Relaxed structures: P63/mmc BaNiO3(10-10) on Pnna BiTaO4(010)

1 cell of BaNiO3(10-10) on 1 of BiTaO4(010), with [0001] along [001]; the film is strained by +4.2% and +0.3% in the plane and −0.7% along its normal. The learned potential PET-MAD placed the film on the substrate, for up to three pairs of terminations. DFT then relaxed up to 6 Å on each side of the interface, with the rest of the substrate held and the rest of the film rigid, and the same atoms of each slab alone.

The interface (10 Ba, 8 Bi, 10 Ni, 62 O and 8 Ta atoms), relaxed in r2SCAN+rVV10:
98
Lattice="4.963 0 0 0 5.6338 0 0 0 60.48" pbc="T T F"
Bi 3.577 4.12 7.14
O 4.352 2.3 7.724
O 0.301 4.998 7.865
O 2.577 3.676 8.948
O 2.445 0.697 8.972
Ta 3.711 1.939 9.524
Ta 1.134 4.866 9.608
O 0.056 3.455 10.239
O 4.94 0.692 10.287
O 2.872 2.343 11.291
O 2.021 5.131 11.392
Bi 1.36 1.409 12.488
Bi 3.603 4.225 12.488
O 2.92 0.492 13.632
O 2.043 3.309 13.632
O 0.035 2.023 14.782
O 4.928 4.84 14.782
Ta 3.722 0.765 15.427
Ta 1.241 3.582 15.427
O 2.446 2.023 16.072
O 2.517 4.84 16.072
O 4.525 0.492 17.223
O 0.438 3.309 17.223
Bi 1.121 1.409 18.366
Bi 3.842 4.225 18.366
O 4.525 2.325 19.51
O 0.438 5.142 19.51
O 2.446 0.793 20.66
O 2.517 3.61 20.66
Ta 3.722 2.052 21.305
Ta 1.241 4.869 21.305
O 0.035 0.793 21.95
O 4.928 3.61 21.95
O 2.92 2.325 23.101
O 2.043 5.142 23.101
Bi 1.36 1.409 24.244
Bi 3.603 4.225 24.244
O 2.923 0.48 25.378
O 2.062 3.306 25.429
O 4.792 4.655 26.522
O 0.153 1.878 26.573
Ta 3.791 0.674 27.165
Ta 1.239 3.565 27.23
O 2.594 2.069 27.8
O 2.317 4.975 27.873
O 4.537 0.33 28.916
O 0.564 3.149 29.025
Bi 1.357 1.23 29.608
Ba 3.758 4.077 30.735
O 3.407 1.211 31.196
O 0.945 2.397 31.82
O 0.935 5.589 31.866
Ni 2.192 1.198 32.595
Ni 4.665 1.198 32.578
O 3.425 2.429 33.273
O 3.427 5.612 33.281
O 0.939 1.205 33.998
Ba 1.285 4.013 34.158
Ba 3.821 1.198 35.796
O 4.014 4.013 35.955
O 1.532 2.784 36.67
O 1.533 5.242 36.666
Ni 0.292 4.014 37.384
Ni 2.774 4.014 37.383
O 4.014 2.785 38.099
O 4.015 5.244 38.098
O 1.533 4.015 38.812
Ba 1.532 1.197 38.99
Ba 4.014 4.014 40.606
O 4.014 1.196 40.784
O 1.533 2.425 41.496
O 1.532 5.601 41.5
Ni 0.292 1.197 42.213
Ni 2.774 1.197 42.213
O 4.015 2.427 42.927
O 4.014 5.602 42.929
O 1.533 1.198 43.641
Ba 1.532 4.014 43.82
Ba 4.014 1.197 45.435
O 4.014 4.013 45.614
O 1.532 2.784 46.329
O 1.533 5.242 46.325
Ni 0.292 4.014 47.042
Ni 2.774 4.014 47.042
O 4.014 2.785 47.758
O 4.015 5.244 47.757
O 1.533 4.015 48.471
Ba 1.532 1.197 48.649
Ba 4.008 4.013 50.246
O 4.022 1.199 50.486
O 1.539 2.443 51.21
O 1.54 5.585 51.21
Ni 0.289 1.199 51.933
Ni 2.789 1.199 51.934
O 4.02 2.457 52.602
O 4.021 5.572 52.601
O 1.537 1.198 53.327
Ba 1.529 4.018 53.312

The strained slab of P63/mmc BaNiO3(10-10) alone (10 Ba, 10 Ni and 30 O atoms), relaxed in r2SCAN+rVV10:
50
Lattice="4.963 0 0 0 5.6338 0 0 0 35.84" pbc="T T F"
O 4.481 1.19 6.835
Ba 4.163 4.007 6.854
O 2.016 5.575 7.55
O 2.016 2.438 7.55
Ni 0.772 1.19 8.218
Ni 3.239 1.19 8.23
O 4.495 2.425 8.943
O 4.495 5.588 8.943
O 2.009 1.19 9.664
Ba 1.67 4.006 9.902
Ba 4.117 1.191 11.47
O 3.969 4.007 11.67
O 1.487 2.779 12.386
O 1.488 5.237 12.382
Ni 0.247 4.009 13.099
Ni 2.729 4.009 13.098
O 3.969 2.78 13.815
O 3.97 5.238 13.813
O 1.488 4.009 14.527
Ba 1.487 1.191 14.706
Ba 3.969 4.008 16.321
O 3.969 1.19 16.5
O 1.488 2.42 17.211
O 1.487 5.596 17.215
Ni 0.247 1.192 17.928
Ni 2.729 1.192 17.928
O 3.97 2.421 18.643
O 3.969 5.597 18.644
O 1.488 1.192 19.357
Ba 1.487 4.008 19.535
Ba 3.969 1.191 21.15
O 3.969 4.007 21.329
O 1.487 2.779 22.044
O 1.488 5.237 22.04
Ni 0.247 4.009 22.758
Ni 2.729 4.009 22.757
O 3.969 2.78 23.474
O 3.97 5.238 23.472
O 1.488 4.009 24.186
Ba 1.487 1.191 24.364
Ba 3.963 4.008 25.961
O 3.977 1.193 26.201
O 1.494 2.437 26.925
O 1.495 5.58 26.926
Ni 0.244 1.193 27.648
Ni 2.744 1.193 27.65
O 3.975 2.451 28.318
O 3.976 5.566 28.316
O 1.492 1.192 29.042
Ba 1.484 4.012 29.028
